Relaxed structures: LuZnPO

In LuZnPO, every Zn atom was replaced by Mg, Ca or Cd. Each began in the structure of LuZnPO, and the atoms and the lattice relaxed within its symmetry.

LuZnPO (R-3m), relaxed in r2SCAN+D3(BJ)-ATM:
{"group": "R-3m", "cell": {"a": 3.809, "c": 29.746}, "sites": [["Lu", "6c", 0, 0, 0.1207], ["O", "6c", 0, 0, 0.1945], ["P", "6c", 0, 0, 0.3892], ["Zn", "6c", 0, 0, 0.304]]}

LuMgPO (R-3m), relaxed in PBEsol (doubtful: two programs disagree under PBEsol):
{"group": "R-3m", "cell": {"a": 3.94, "c": 29.747}, "sites": [["Lu", "6c", 0, 0, 0.1221], ["Mg", "6c", 0, 0, 0.3019], ["O", "6c", 0, 0, 0.1944], ["P", "6c", 0, 0, 0.3933]]}

LuCaPO (R-3m), relaxed in PBEsol:
{"group": "R-3m", "cell": {"a": 4.118, "c": 31.51}, "sites": [["Ca", "6c", 0, 0, 0.296], ["Lu", "6c", 0, 0, 0.126], ["O", "6c", 0, 0, 0.1931], ["P", "6c", 0, 0, 0.4039]]}

LuCdPO (R-3m), relaxed in PBEsol:
{"group": "R-3m", "cell": {"a": 3.949, "c": 30.595}, "sites": [["Cd", "6c", 0, 0, 0.3028], ["Lu", "6c", 0, 0, 0.1234], ["O", "6c", 0, 0, 0.1934], ["P", "6c", 0, 0, 0.3973]]}

LuCdPO (R-3m), relaxed in r2SCAN+D3(BJ)-ATM:
{"group": "R-3m", "cell": {"a": 3.967, "c": 30.772}, "sites": [["Cd", "6c", 0, 0, 0.3025], ["Lu", "6c", 0, 0, 0.1236], ["O", "6c", 0, 0, 0.1932], ["P", "6c", 0, 0, 0.3971]]}

LuCdPO (R-3m), held on the lattice of LuZnPO, relaxed in r2SCAN:
{"group": "R-3m", "cell": {"a": 3.821, "c": 29.855}, "sites": [["Cd", "6c", 0, 0, 0.3039], ["Lu", "6c", 0, 0, 0.1226], ["O", "6c", 0, 0, 0.194], ["P", "6c", 0, 0, 0.3978]]}

LuCdPO (R-3m), held on the lattice of LuZnPO, relaxed in PBEsol:
{"group": "R-3m", "cell": {"a": 3.798, "c": 29.604}, "sites": [["Cd", "6c", 0, 0, 0.304], ["Lu", "6c", 0, 0, 0.1224], ["O", "6c", 0, 0, 0.1943], ["P", "6c", 0, 0, 0.3981]]}
